Relaxed structures: In0.375Ga0.625As0.8125Sb0.1875/GaAs0.0625Sb0.9375 on InP(001)

Each layer is strained to the substrate's lattice, and an alloy is one quasirandom cell.

A superlattice of the two layers (As22Ga39In9Sb26), relaxed in r2SCAN:
96
Lattice="8.3226 0 0 0 8.3226 0 0 0 36.5051" pbc="T T T"
Ga 0.018 4.084 0.635
Ga 4.162 0.058 0.749
Ga 4.147 4.121 0.661
In 0.001 0.078 0.775
As 2.074 4.045 2.029
As 6.252 4.05 2.027
As 2.192 0.128 2.219
As 6.133 0.127 2.217
In 2.048 6.184 3.537
Ga 6.198 2.144 3.636
Ga 2.125 2.158 3.623
In 6.285 6.199 3.56
As 0.013 2.122 4.935
As 4.147 2.23 5.108
As 0.018 6.222 5.143
Sb 4.152 6.132 5.283
In 0.079 0.074 6.576
In 4.063 0.149 6.711
In 0.003 4.099 6.673
Ga 4.156 4.046 6.802
As 2.147 4.105 8.226
As 6.174 4.09 8.226
As 2.028 0.032 8.34
Sb 6.277 0.017 8.331
Ga 2.03 6.187 9.618
Ga 2.089 2.113 9.694
Ga 6.297 6.085 9.68
Ga 6.222 2.186 9.771
As 0.01 2.207 11.027
As 4.144 2.107 11.141
As 0.014 6.088 11.073
Sb 4.151 6.219 11.199
In 8.319 0.031 12.466
Ga 4.161 0.131 12.619
Ga 0.015 4.091 12.563
Ga 4.145 4.034 12.667
As 2.131 0.126 14.003
As 6.189 0.126 14.008
As 2.048 4.028 13.989
As 6.272 4.035 13.989
In 2.028 6.235 15.398
In 6.301 6.249 15.427
Ga 2.062 2.08 15.502
Ga 6.255 2.071 15.517
As 0.013 2.063 16.924
As 4.141 2.066 16.91
Sb 4.148 6.238 17.119
As 0.02 6.272 17.054
Ga 0.008 4.137 18.317
Ga 0.074 0.04 18.412
Ga 4.157 3.997 18.43
Ga 4.069 0.142 18.486
As 2.056 0.055 19.928
Sb 6.252 0.052 19.948
Sb 2.054 4.128 19.945
Sb 6.271 4.115 19.94
Ga 2.084 6.351 21.375
Ga 2.045 1.992 21.457
Ga 6.235 6.245 21.456
Ga 6.278 2.084 21.559
Sb 4.139 2.072 23.042
Sb 0.016 6.26 23.007
Sb 4.142 6.262 23.016
Sb 0.026 2.066 23.108
Ga 4.164 0.001 24.624
Ga 0.016 4.188 24.621
Ga 4.147 4.171 24.604
Ga 8.322 8.297 24.64
Sb 2.085 4.17 26.204
Sb 6.24 4.17 26.205
Sb 2.083 8.319 26.2
Sb 6.241 8.321 26.203
Ga 2.078 2.081 27.769
Ga 6.248 2.067 27.796
Ga 2.083 6.246 27.771
Ga 6.244 6.262 27.796
Sb 4.148 6.274 29.349
Sb 0.019 2.068 29.379
Sb 4.147 2.055 29.363
Sb 0.019 6.263 29.363
Ga 0.002 4.176 30.921
Ga 4.162 4.176 30.871
Ga 0.1 8.316 30.996
Ga 4.075 8.313 30.992
Sb 2.107 4.185 32.459
Sb 6.219 4.188 32.465
As 2.092 8.305 32.478
Sb 6.244 8.303 32.481
Ga 2.115 1.997 33.908
Ga 6.212 2.088 33.996
Ga 2.1 6.33 33.998
Ga 6.229 6.242 34.088
Sb 0.022 2.116 35.45
Sb 4.143 2.055 35.567
Sb 0.024 6.202 35.604
Sb 4.144 6.281 35.669
